Relaxed structures from a DFT study of these cases:
- In on Si's site with added H near the interface of HfO2/SiO2 on Si0.75Ge0.25(001) strained to Si
- In on Si's site near the interface of HfO2/SiO2 on Si0.75Ge0.25(001) strained to Si

They can include metastable forms and reference structures, such as a clean host or a free molecule. Learned potentials proposed many of the starting structures, and made any amorphous part.

A periodic cell (Ge22H4Hf33InO130Si99, net moment 1 μB), relaxed in HSE06:
289
Lattice="10.8885 0 0 0 10.8885 0 1.0626 -0.3853 38.1647" pbc="T T T"
O 2.845 2.762 0.099
O 8.316 8.135 0.149
Si 4.048 3.858 0.226
Si 9.48 9.268 0.205
Si 1.601 1.743 0.336
Si 2.004 7.065 0.291
Si 4.073 9.392 0.281
Si 7.209 6.983 0.408
Si 7.503 1.799 0.494
Si 9.139 3.564 0.497
Ge 2.833 0.055 1.55
Si 0.25 8.139 1.497
Si 8.518 0.049 1.634
Si 5.678 2.775 1.604
Si 3.071 5.508 1.633
Ge 5.588 8.181 1.634
Ge 8.305 5.387 1.739
Ge 0.068 2.751 1.77
Si 4.303 1.38 2.931
Ge 1.56 4.216 2.99
Si 9.817 6.79 2.953
Si 1.518 9.519 2.967
Ge 7.023 9.617 2.966
Si 6.91 4.086 3.128
Si 4.334 6.802 3.107
Si 9.765 1.287 3.174
Ge 2.939 2.739 4.347
Ge 8.409 8.159 4.339
Si 5.618 0.05 4.366
Si 8.341 2.711 4.415
Si 0.202 5.51 4.43
Si 2.91 8.199 4.361
Si 5.648 5.465 4.506
Si 0.26 10.839 4.466
Si 6.981 1.367 5.748
Si 1.567 6.855 5.748
Si 4.284 9.558 5.741
Si 1.596 1.367 5.781
Si 4.258 4.106 5.78
Si 9.726 4.097 5.755
Si 7.045 6.822 5.798
Si 9.746 9.516 5.769
Ge 8.362 0.001 7.14
Si 0.209 2.734 7.116
Ge 5.614 2.717 7.143
Si 5.659 8.198 7.114
Si 2.968 0.043 7.151
Ge 2.904 5.483 7.163
Si 8.412 5.474 7.155
Ge 11.071 8.147 7.177
Si 9.769 1.372 8.498
Si 1.515 4.099 8.518
Ge 7.005 4.125 8.525
Si 4.323 6.854 8.505
Si 7.005 9.504 8.527
Ge 1.575 9.573 8.538
Si 4.289 1.365 8.573
Si 9.719 6.794 8.596
Si 5.689 -0.011 9.892
Si 11.049 0.011 9.926
Ge 8.385 2.697 9.926
Si 2.92 2.796 9.862
Si 5.631 5.507 9.905
Si 8.356 8.18 9.943
Si 11.089 5.441 9.951
Ge 2.969 8.179 9.966
Si 1.574 1.395 11.148
Si 4.248 4.184 11.223
Si 7.058 1.263 11.275
Si 9.702 4.111 11.293
Si 1.542 6.82 11.326
Si 6.987 6.824 11.29
Si 9.706 9.533 11.35
Si 4.38 9.564 11.298
Ge 2.964 0.095 12.55
Ge 11.06 2.652 12.558
Si 2.979 5.533 12.671
Ge 8.358 5.498 12.717
Si 11.089 8.181 12.721
Si 8.333 -0.025 12.782
In 5.664 2.751 12.832
Ge 5.686 8.182 12.76
Ge 1.603 4.058 13.867
Si 1.643 9.586 13.891
Si 9.744 1.319 14.061
Si 9.754 6.843 14.111
Si 4.224 1.217 14.222
Si 4.244 6.869 14.175
Si 7.101 4.211 14.287
Ge 7.033 9.536 14.342
Si 10.986 5.212 15.247
Si 0.51 0.165 15.313
Si 2.586 2.455 15.279
Si 8.784 3.007 15.376
Si 3.237 8.695 15.361
Si 5.887 5.816 15.505
Si 5.028 10.31 15.473
Si 8.265 7.878 15.656
O 1.419 1.433 15.793
O 9.96 4.06 15.858
O 6.994 6.917 15.979
H 0.874 5.847 16.333
O 3.018 3.301 16.595
O 8.229 2.207 16.69
O 11.184 10.201 16.703
O 2.448 8.585 16.829
O 5.128 5.423 16.894
H 5.297 10.669 16.895
O 8.939 8.11 17.139
Si 1.279 9.341 17.683
O 6.48 3.543 18.049
Si 2.584 3.387 18.145
Si 7.872 2.725 18.177
O 10.047 5.927 18.163
O 1.073 3.997 18.281
Si 5.322 4.645 18.284
Si 9.8 7.512 18.382
O 11.229 8.26 18.433
O 9.218 3.498 18.684
O 2.672 1.913 18.771
O 3.835 4.212 18.793
Si 10.502 4.511 18.826
O 1.99 10.269 18.804
O 7.465 1.506 19.132
O 5.955 5.556 19.464
Si 2.061 0.744 19.677
O 9.008 7.737 19.808
O 11.439 1.229 20.042
O 6.655 10.075 20.138
Si 7.522 0.545 20.414
O 10.706 4.761 20.398
O 9.112 0.246 20.62
O 2.914 0.56 21.031
Si 6.372 5.179 20.981
Si 10.383 1.015 21.217
O 7.809 4.526 21.275
Si 9.186 7.978 21.402
Hf 5.987 8.791 21.457
O 5.263 4.156 21.606
O 6.361 6.653 21.678
O 7.056 1.208 21.802
O 3.234 5.756 21.839
O 10.343 8.94 21.791
Hf 9.701 4.455 21.998
O 10.033 2.405 22.054
O 4.146 8.223 22.053
O 7.836 8.551 22.21
O 2.838 3.142 22.336
O 9.306 6.569 22.251
O 1.549 7.705 22.317
Si 3.871 4.365 22.361
O 11.039 0.272 22.5
Si 3.007 7.186 22.54
O 5.406 10.25 22.741
Hf 3.124 1.029 22.938
O 11.265 4.798 23.321
Hf 0.691 9.232 23.299
Hf 7.563 6.626 23.497
O 2.588 9.954 23.452
Hf 6.568 0.841 23.688
O 4.879 1.928 23.738
O 1.577 1.814 23.888
O 3.827 4.594 24.016
O 6.457 5 23.995
Hf 10.428 1.538 24.112
O 8.843 4.858 24.119
O 8.398 1.979 24.165
O 3.337 7.204 24.212
O 5.868 7.598 24.222
Hf 1.832 3.823 24.344
Hf 4.436 9.186 24.291
O 11.452 7.823 24.828
Hf 10.413 6.029 24.895
O 10.63 10.607 24.899
O 8.715 7.434 24.952
O 6.211 10.147 25.058
O 3.704 0.323 25.235
Hf 7.489 3.6 25.181
Hf 5.029 5.908 25.158
O 10.994 3.055 25.425
O 1.363 5.477 25.624
O 6.565 1.669 25.691
Hf 4.526 2.18 25.87
O 2.704 2.999 26.059
O 5.573 3.998 26.101
Hf 2.146 7.309 26.175
O 3.698 8.766 26.192
O 6.688 6.258 26.496
O 3.742 6.017 26.675
O 8.6 9.758 26.687
O 9.777 5.988 26.772
Hf 6.817 -0.254 26.917
Hf 8.29 7.571 26.949
O 1.449 0.763 27.023
O 1.271 9.112 27.038
Hf 10.519 10.419 26.952
O 7.976 3.744 27.076
Hf 3.012 10.462 27.075
O 9.921 1.446 27.209
Hf 0.928 2.701 27.323
O 4.684 0.891 27.513
O 6.496 8.813 27.725
Hf 6.501 4.907 28.063
O 1.932 6.891 28.232
O 9.965 7.923 28.186
O 7.252 1.129 28.346
O 10.377 3.903 28.365
Hf 8.864 2.488 28.543
O 2.232 3.775 28.484
O 4.898 3.672 28.637
Hf 3.369 5.458 28.656
O 8.016 6.162 28.712
Hf 9.948 5.847 28.909
O 5.208 6.387 29.011
O 2.764 9.705 29.037
O 10.613 10.317 29.032
Hf 0.823 8.499 29.138
Hf 5.587 1.87 29.362
O 0.914 1.856 29.523
O 7.289 3.453 29.573
Hf 5.761 8.323 29.553
O 5.396 10.472 29.811
O 3.723 1.496 30.061
O 11.057 6.924 30.275
O 9.259 1.858 30.431
Hf 2.349 2.958 30.364
O 2.886 5.093 30.54
O 7.373 8.204 30.535
Hf 10.885 0.473 30.744
Hf 3.602 10.354 30.684
O 9.535 4.633 30.917
O 0.895 9.345 31.046
O 4.406 8.47 31.059
O 5.848 2.479 31.405
Hf 7.921 3.225 31.559
O 1.94 0.831 31.763
O 1.058 3.671 31.825
Si 10.578 4.479 32.129
Si 7.709 8.395 32.1
O 3.504 3.373 32.223
O 7.068 4.909 32.245
Hf 11.156 7.848 32.299
O 9.874 0.083 32.438
O 2.393 7.198 32.421
O 9.167 7.833 32.36
O 7.461 9.939 32.482
Hf 2.51 5.172 32.617
Si 4.823 2.583 32.672
O 7.809 1.692 32.797
O 11.236 5.795 32.776
O 6.503 7.577 32.915
O 3.209 9.826 32.862
O 4.245 1.105 33.041
Si 8.406 0.233 33.086
O 4.729 5.939 33.105
Hf 4.052 7.939 33.12
Si 2.738 0.459 33.151
O 9.77 3.568 33.237
Si 6.376 5.928 33.251
O 5.425 3.295 34.009
O 11.186 8.698 34.093
O 1.916 0.768 34.467
O 2.437 5.186 34.578
O 8.26 0.048 34.708
O 7.186 5.831 34.663
Si 9.981 3.414 34.894
O 3.417 7.596 34.977
O 11.507 2.867 35.238
O 8.795 2.48 35.427
O 9.626 4.888 35.437
O 9.264 7.444 35.408
O 3.484 2.514 35.493
Si 5.107 2.772 35.534
Si 10.757 8.118 35.525
Si 1.952 1.939 35.596
Si 8.486 6.042 35.623
Si 2.442 6.435 35.597
Si 7.804 1.221 35.716
O 6.194 1.549 35.666
O 11.826 6.966 35.887
O 5.438 3.764 36.786
O 10.811 9.19 36.775
O 1.865 1.243 37.054
O 2.849 5.863 37.067
O 7.867 5.977 37.121
O 8.116 0.759 37.222
H 5.789 9.58 37.241
H 10.697 3.615 37.345
O 4.019 7.915 37.976

A periodic cell (Ge22H4Hf33InO130Si99, charge -1), relaxed in HSE06:
289
Lattice="10.8885 0 0 0 10.8885 0 1.0626 -0.3853 38.1647" pbc="T T T"
O 2.844 2.759 0.077
O 8.316 8.131 0.128
Si 4.045 3.857 0.233
Si 9.477 9.267 0.212
Si 1.601 1.741 0.34
Si 2.001 7.066 0.301
Si 4.07 9.388 0.287
Si 7.207 6.984 0.414
Si 7.5 1.798 0.503
Si 9.136 3.562 0.502
Si 0.247 8.139 1.504
Si 8.514 0.046 1.64
Ge 2.832 0.053 1.554
Si 5.674 2.773 1.609
Si 3.068 5.506 1.638
Ge 5.587 8.181 1.639
Ge 8.304 5.388 1.742
Ge 0.068 2.751 1.771
Si 4.302 1.378 2.939
Ge 1.558 4.213 2.999
Si 9.815 6.79 2.963
Si 1.518 9.519 2.975
Ge 7.022 9.613 2.977
Si 6.909 4.085 3.132
Si 4.334 6.8 3.113
Si 9.766 1.286 3.177
Ge 8.408 8.157 4.348
Si 5.618 0.05 4.371
Ge 2.94 2.738 4.353
Si 8.34 2.709 4.418
Si 0.202 5.509 4.435
Si 2.91 8.197 4.367
Si 5.647 5.463 4.51
Si 0.259 10.839 4.471
Si 1.597 1.367 5.789
Si 6.98 1.367 5.757
Si 4.258 4.106 5.79
Si 9.724 4.095 5.762
Si 7.042 6.819 5.808
Si 1.567 6.854 5.757
Si 9.745 9.517 5.778
Si 4.285 9.558 5.751
Ge 8.364 0.002 7.142
Si 0.209 2.733 7.12
Ge 5.614 2.717 7.147
Si 5.657 8.197 7.122
Si 2.97 0.046 7.158
Ge 2.904 5.485 7.166
Si 8.407 5.468 7.162
Ge 11.072 8.147 7.178
Si 9.77 1.376 8.507
Si 1.515 4.099 8.524
Ge 7.003 4.121 8.542
Si 4.325 6.852 8.518
Si 7.003 9.508 8.534
Ge 1.578 9.573 8.544
Si 4.291 1.367 8.586
Si 9.717 6.792 8.598
Si 5.702 -0.001 9.897
Si 11.05 0.006 9.919
Ge 8.385 2.688 9.921
Si 2.922 2.805 9.867
Si 5.622 5.499 9.905
Si 8.358 8.179 9.941
Si 11.088 5.445 9.95
Ge 2.967 8.182 9.963
Si 1.571 1.398 11.144
Si 7.054 1.277 11.304
Si 9.699 4.11 11.288
Si 4.242 4.187 11.252
Si 1.532 6.831 11.334
Si 6.983 6.822 11.284
Si 4.381 9.573 11.294
Si 9.712 9.527 11.356
Ge 2.967 0.104 12.541
Ge 11.058 2.655 12.549
Si 2.963 5.551 12.646
Si 8.345 -0.032 12.748
Ge 8.354 5.495 12.705
Ge 5.682 8.182 12.748
Si 11.087 8.185 12.713
In 5.657 2.751 12.812
Ge 1.609 4.059 13.858
Si 1.643 9.596 13.886
Si 9.736 1.318 14.051
Si 9.75 6.841 14.104
Si 4.221 1.227 14.223
Si 4.239 6.865 14.165
Si 7.097 4.21 14.282
Ge 7.039 9.542 14.324
Si 10.982 5.207 15.229
Si 0.507 0.177 15.299
Si 2.582 2.451 15.266
Si 3.243 8.698 15.342
Si 8.783 3.015 15.356
Si 5.889 5.819 15.484
Si 5.033 10.31 15.452
Si 8.255 7.881 15.635
O 1.404 1.448 15.805
O 9.962 4.058 15.867
O 6.981 6.929 15.984
H 0.865 5.845 16.32
O 3.02 3.301 16.588
O 8.229 2.216 16.684
O 11.18 10.211 16.698
O 2.453 8.592 16.822
O 5.134 5.419 16.884
H 5.297 10.661 16.879
O 8.931 8.114 17.131
Si 1.279 9.345 17.661
Si 2.586 3.391 18.129
O 6.478 3.54 18.076
Si 7.875 2.728 18.164
O 10.043 5.933 18.168
O 1.075 3.998 18.285
Si 5.319 4.648 18.27
Si 9.799 7.521 18.362
O 11.229 8.268 18.425
O 9.217 3.5 18.694
O 2.674 1.922 18.775
O 3.834 4.216 18.791
Si 10.502 4.514 18.811
O 1.984 10.268 18.801
O 7.482 1.504 19.127
O 5.944 5.564 19.461
Si 2.057 0.745 19.66
O 9.014 7.744 19.803
O 11.435 1.232 20.037
O 6.656 10.079 20.139
Si 7.524 0.55 20.407
O 10.706 4.762 20.391
O 9.109 0.241 20.639
O 2.904 0.563 21.024
Si 6.363 5.179 20.971
Si 10.385 1.017 21.213
O 7.802 4.535 21.284
Si 9.185 7.978 21.393
Hf 5.986 8.787 21.441
O 5.258 4.155 21.605
O 6.348 6.65 21.679
O 7.049 1.215 21.795
O 3.23 5.76 21.838
O 10.332 8.943 21.808
Hf 9.702 4.458 21.98
O 10.033 2.405 22.056
O 4.145 8.227 22.065
O 7.829 8.543 22.203
O 2.829 3.148 22.334
O 9.307 6.569 22.25
O 1.546 7.709 22.318
Si 3.866 4.367 22.356
O 11.051 0.277 22.497
Si 3.003 7.188 22.541
O 5.414 10.244 22.735
Hf 3.114 1.032 22.922
O 11.26 4.799 23.319
Hf 0.69 9.237 23.299
Hf 7.559 6.62 23.485
O 2.589 9.959 23.452
Hf 6.564 0.842 23.676
O 4.871 1.923 23.73
O 1.576 1.818 23.891
O 3.824 4.593 24.013
O 6.452 4.996 23.996
Hf 10.426 1.542 24.104
O 8.838 4.859 24.121
O 8.395 1.978 24.164
O 3.332 7.203 24.213
O 5.865 7.593 24.225
Hf 1.828 3.826 24.34
Hf 4.438 9.184 24.284
O 11.448 7.828 24.829
Hf 10.408 6.032 24.887
O 8.707 7.434 24.947
O 10.626 10.612 24.896
O 6.21 10.147 25.053
O 3.703 0.323 25.241
Hf 7.487 3.6 25.178
Hf 5.026 5.907 25.157
O 10.991 3.055 25.424
O 1.358 5.48 25.62
O 6.559 1.67 25.684
Hf 4.521 2.178 25.862
O 2.701 3.002 26.058
O 5.571 3.998 26.103
Hf 2.143 7.31 26.172
O 3.696 8.766 26.188
O 6.683 6.26 26.498
O 3.738 6.016 26.674
O 8.598 9.76 26.683
O 9.773 5.992 26.767
Hf 6.816 -0.249 26.91
Hf 8.287 7.571 26.942
Hf 10.518 10.421 26.949
O 1.448 0.764 27.021
O 1.27 9.114 27.037
O 7.973 3.745 27.074
Hf 3.012 10.462 27.073
O 9.92 1.447 27.21
Hf 0.927 2.702 27.321
O 4.683 0.896 27.512
O 6.49 8.82 27.722
Hf 6.499 4.909 28.061
O 1.931 6.895 28.23
O 9.963 7.926 28.183
O 7.25 1.133 28.341
O 10.376 3.906 28.36
Hf 8.863 2.491 28.542
O 2.229 3.778 28.482
O 4.895 3.678 28.642
Hf 3.368 5.461 28.656
O 8.014 6.164 28.709
Hf 9.946 5.85 28.906
O 5.206 6.392 29.008
O 2.763 9.708 29.039
O 10.611 10.319 29.03
Hf 0.82 8.501 29.138
Hf 5.585 1.874 29.362
O 0.912 1.859 29.52
O 7.288 3.455 29.571
Hf 5.757 8.329 29.551
O 5.396 10.48 29.813
O 3.719 1.5 30.056
O 11.055 6.925 30.27
O 9.259 1.861 30.428
Hf 2.347 2.962 30.362
O 2.882 5.096 30.538
O 7.369 8.207 30.531
Hf 10.883 0.475 30.743
Hf 3.601 10.36 30.686
O 9.535 4.636 30.912
O 0.889 9.346 31.045
O 4.405 8.475 31.056
O 5.844 2.485 31.402
Hf 7.92 3.229 31.561
O 1.937 0.832 31.759
O 1.054 3.672 31.823
Si 10.574 4.481 32.127
Si 7.707 8.396 32.097
O 3.501 3.374 32.22
O 7.065 4.913 32.24
Hf 11.154 7.852 32.305
O 9.871 0.086 32.435
O 2.391 7.2 32.418
O 9.165 7.832 32.35
O 7.461 9.939 32.478
Hf 2.508 5.174 32.621
Si 4.821 2.585 32.672
O 7.804 1.691 32.786
O 11.234 5.797 32.772
O 6.501 7.578 32.911
O 3.204 9.827 32.858
O 4.242 1.103 33.027
Si 8.403 0.235 33.086
Si 2.734 0.46 33.15
O 4.727 5.941 33.1
Hf 4.049 7.94 33.124
O 9.763 3.571 33.231
Si 6.374 5.929 33.251
O 5.423 3.295 34.007
O 11.177 8.704 34.091
O 1.911 0.77 34.462
O 2.439 5.191 34.576
O 8.255 0.052 34.705
O 7.184 5.832 34.66
Si 9.977 3.416 34.895
O 3.412 7.597 34.973
O 11.504 2.868 35.225
O 8.787 2.481 35.413
O 9.622 4.892 35.427
O 9.258 7.446 35.396
O 3.48 2.515 35.477
Si 5.104 2.774 35.538
Si 10.75 8.123 35.528
Si 1.95 1.939 35.598
Si 8.482 6.045 35.627
Si 2.438 6.437 35.603
Si 7.8 1.222 35.721
O 6.189 1.548 35.657
O 11.819 6.964 35.867
O 5.436 3.766 36.783
O 10.811 9.19 36.774
O 1.864 1.243 37.049
O 2.84 5.867 37.068
O 7.864 5.978 37.119
O 8.117 0.764 37.22
H 5.783 9.574 37.242
H 10.68 3.6 37.339
O 4.017 7.911 37.97

A periodic cell (Ge22H4Hf33InO130Si99, charge +1), relaxed in HSE06:
289
Lattice="10.8885 0 0 0 10.8885 0 1.0626 -0.3853 38.1647" pbc="T T T"
O 2.843 2.767 0.121
Si 4.048 3.862 0.216
O 8.318 8.14 0.17
Si 9.482 9.271 0.192
Si 1.599 1.747 0.326
Si 2.006 7.064 0.276
Si 4.078 9.396 0.269
Si 7.211 6.983 0.397
Si 7.504 1.801 0.479
Si 9.143 3.567 0.486
Ge 2.836 0.058 1.545
Si 0.253 8.142 1.488
Si 8.521 0.054 1.628
Si 5.682 2.779 1.599
Si 3.073 5.512 1.628
Ge 5.59 8.184 1.63
Ge 8.308 5.386 1.736
Ge 0.065 2.754 1.77
Si 4.306 1.383 2.92
Si 9.821 6.793 2.938
Ge 1.56 4.22 2.979
Si 1.519 9.521 2.957
Ge 7.024 9.621 2.954
Si 6.911 4.088 3.123
Si 4.334 6.806 3.1
Si 9.764 1.29 3.169
Ge 2.94 2.741 4.345
Ge 8.412 8.161 4.333
Si 5.619 0.053 4.364
Si 8.342 2.715 4.415
Si 0.2 5.512 4.428
Si 2.91 8.203 4.357
Si 5.649 5.469 4.502
Si 0.262 10.841 4.461
Si 6.982 1.368 5.742
Si 1.568 6.856 5.738
Si 4.284 9.56 5.734
Si 1.596 1.368 5.775
Si 4.26 4.108 5.772
Si 9.727 4.099 5.751
Si 7.048 6.824 5.79
Si 9.748 9.516 5.759
Si 2.968 0.044 7.149
Ge 8.361 -0.001 7.142
Si 0.21 2.736 7.116
Ge 5.615 2.718 7.146
Si 5.66 8.2 7.111
Ge 2.902 5.482 7.165
Si 8.413 5.477 7.154
Ge 11.071 8.148 7.18
Si 9.771 1.37 8.491
Si 1.514 4.1 8.516
Ge 7.007 4.128 8.519
Si 4.324 6.855 8.495
Si 7.007 9.501 8.524
Ge 1.576 9.574 8.533
Si 4.288 1.365 8.569
Si 9.719 6.795 8.594
Si 5.686 -0.014 9.895
Si 11.048 0.013 9.935
Ge 8.384 2.697 9.938
Si 2.919 2.794 9.866
Si 5.633 5.511 9.913
Si 8.356 8.18 9.948
Si 11.089 5.439 9.954
Ge 2.971 8.177 9.972
Si 1.576 1.393 11.151
Si 4.25 4.182 11.217
Si 7.058 1.257 11.269
Si 9.703 4.112 11.296
Si 1.546 6.815 11.323
Si 6.99 6.826 11.294
Si 9.703 9.535 11.349
Si 4.381 9.559 11.299
Ge 2.96 0.09 12.563
Ge 11.061 2.65 12.571
Si 2.985 5.526 12.686
Ge 8.358 5.497 12.734
Si 11.089 8.178 12.728
Si 8.327 -0.024 12.8
In 5.667 2.75 12.842
Ge 5.689 8.182 12.773
Ge 1.597 4.061 13.873
Si 1.641 9.578 13.895
Si 9.746 1.317 14.066
Si 9.756 6.845 14.116
Si 4.229 1.214 14.224
Si 4.243 6.873 14.18
Si 7.098 4.207 14.292
Ge 7.028 9.536 14.354
Si 0.51 0.156 15.326
Si 2.586 2.461 15.292
Si 10.986 5.214 15.264
Si 8.781 2.999 15.393
Si 3.231 8.694 15.379
Si 5.881 5.814 15.523
Si 5.024 10.313 15.491
Si 8.27 7.877 15.672
O 1.426 1.424 15.781
O 9.956 4.059 15.848
O 7 6.911 15.968
H 0.878 5.848 16.346
O 3.014 3.303 16.6
O 8.228 2.196 16.696
O 11.185 10.193 16.706
O 2.442 8.579 16.835
O 5.118 5.433 16.901
H 5.302 10.676 16.908
O 8.943 8.108 17.144
Si 1.278 9.338 17.703
O 6.482 3.552 18.018
Si 7.865 2.726 18.187
Si 2.58 3.386 18.158
O 10.046 5.923 18.156
O 1.069 3.998 18.277
Si 5.322 4.645 18.294
Si 9.797 7.504 18.399
O 11.227 8.254 18.438
O 9.217 3.497 18.674
O 2.668 1.907 18.765
O 3.836 4.209 18.794
Si 10.499 4.51 18.838
O 1.994 10.27 18.805
O 7.44 1.516 19.138
O 5.961 5.553 19.465
Si 2.063 0.744 19.691
O 9 7.731 19.81
O 11.44 1.227 20.043
O 6.651 10.074 20.135
Si 7.516 0.544 20.418
O 10.705 4.764 20.402
O 9.11 0.254 20.598
O 2.919 0.559 21.035
Si 6.376 5.181 20.989
Si 10.377 1.017 21.216
O 7.812 4.521 21.265
Si 9.183 7.98 21.408
Hf 5.985 8.796 21.468
O 5.264 4.158 21.604
O 6.369 6.657 21.676
O 7.059 1.202 21.807
O 3.234 5.754 21.836
O 10.349 8.939 21.773
O 10.03 2.407 22.048
Hf 9.698 4.455 22.011
O 4.144 8.221 22.04
O 7.839 8.559 22.215
O 2.843 3.139 22.334
O 9.302 6.57 22.251
O 1.548 7.703 22.312
Si 3.872 4.364 22.363
O 11.025 0.269 22.499
Si 3.006 7.185 22.536
O 5.396 10.257 22.744
Hf 3.13 1.028 22.949
O 11.267 4.8 23.32
Hf 0.69 9.229 23.295
O 2.583 9.952 23.45
Hf 7.563 6.634 23.504
Hf 6.569 0.841 23.697
O 4.883 1.934 23.743
O 1.574 1.812 23.884
O 3.827 4.595 24.016
O 6.458 5.004 23.992
Hf 10.426 1.535 24.114
O 8.844 4.859 24.114
O 8.397 1.981 24.164
O 3.338 7.206 24.208
O 5.866 7.604 24.216
Hf 1.832 3.823 24.344
Hf 4.431 9.188 24.295
O 11.453 7.821 24.824
Hf 10.414 6.028 24.898
O 10.629 10.605 24.898
O 8.719 7.436 24.954
O 6.208 10.147 25.059
O 3.701 0.326 25.228
Hf 7.487 3.601 25.18
Hf 5.028 5.911 25.156
O 10.994 3.056 25.422
O 1.364 5.476 25.624
O 6.566 1.669 25.695
Hf 4.527 2.184 25.873
O 2.703 2.998 26.057
O 5.573 4.001 26.097
Hf 2.144 7.309 26.173
O 3.697 8.767 26.191
O 6.688 6.258 26.492
O 3.743 6.019 26.673
O 8.599 9.758 26.686
O 9.776 5.986 26.773
Hf 6.816 -0.257 26.92
Hf 10.517 10.419 26.95
O 1.446 0.764 27.021
Hf 8.289 7.572 26.95
O 1.269 9.111 27.035
O 7.975 3.743 27.076
Hf 3.008 10.463 27.072
O 9.919 1.447 27.205
Hf 0.925 2.701 27.32
O 4.681 0.889 27.511
O 6.498 8.807 27.724
Hf 6.499 4.908 28.06
O 1.928 6.889 28.23
O 9.964 7.921 28.187
O 7.251 1.126 28.347
O 10.376 3.901 28.366
Hf 8.862 2.486 28.539
O 2.23 3.773 28.483
O 4.896 3.666 28.631
Hf 3.366 5.458 28.652
O 8.014 6.16 28.711
Hf 9.946 5.845 28.906
O 5.205 6.383 29.009
O 2.76 9.703 29.032
O 10.611 10.316 29.031
Hf 0.822 8.499 29.134
Hf 5.585 1.869 29.358
O 0.913 1.854 29.524
O 7.285 3.451 29.571
Hf 5.762 8.319 29.551
O 5.392 10.464 29.805
O 3.723 1.492 30.065
O 11.054 6.925 30.277
O 9.255 1.857 30.432
Hf 2.349 2.955 30.36
O 2.886 5.093 30.539
O 7.374 8.203 30.536
Hf 10.883 0.472 30.74
Hf 3.598 10.349 30.678
O 9.533 4.631 30.919
O 0.899 9.345 31.043
O 4.405 8.465 31.059
O 5.849 2.474 31.406
Hf 7.92 3.222 31.553
O 1.94 0.83 31.765
O 1.058 3.671 31.824
Si 10.578 4.478 32.127
Si 7.708 8.397 32.099
O 3.504 3.372 32.223
O 7.07 4.906 32.247
Hf 11.154 7.846 32.287
O 9.874 0.081 32.439
O 2.392 7.198 32.421
O 9.165 7.837 32.368
O 7.457 9.94 32.482
Hf 2.509 5.172 32.608
Si 4.823 2.582 32.668
O 7.811 1.696 32.807
O 11.234 5.794 32.776
O 6.503 7.577 32.916
O 3.214 9.826 32.863
Si 8.406 0.233 33.081
Si 2.74 0.458 33.149
O 4.245 1.11 33.056
O 4.729 5.937 33.106
Hf 4.054 7.938 33.111
O 9.774 3.567 33.24
Si 6.376 5.928 33.246
O 5.425 3.297 34.007
O 11.195 8.692 34.092
O 1.918 0.767 34.469
O 2.432 5.184 34.577
O 8.262 0.045 34.708
O 7.186 5.832 34.663
Si 9.983 3.414 34.89
O 3.42 7.597 34.98
O 11.508 2.868 35.247
O 8.803 2.479 35.441
O 9.628 4.885 35.444
O 9.268 7.442 35.417
O 3.486 2.514 35.508
Si 5.109 2.772 35.525
Si 10.764 8.115 35.517
Si 1.953 1.94 35.589
Si 8.488 6.041 35.613
Si 2.444 6.436 35.586
Si 7.806 1.221 35.707
O 6.197 1.554 35.673
O 11.833 6.97 35.906
O 5.438 3.765 36.785
O 10.808 9.193 36.771
O 1.863 1.247 37.055
O 2.857 5.859 37.061
O 7.869 5.978 37.118
O 8.112 0.755 37.22
H 5.794 9.586 37.232
H 10.715 3.632 37.345
O 4.022 7.919 37.981
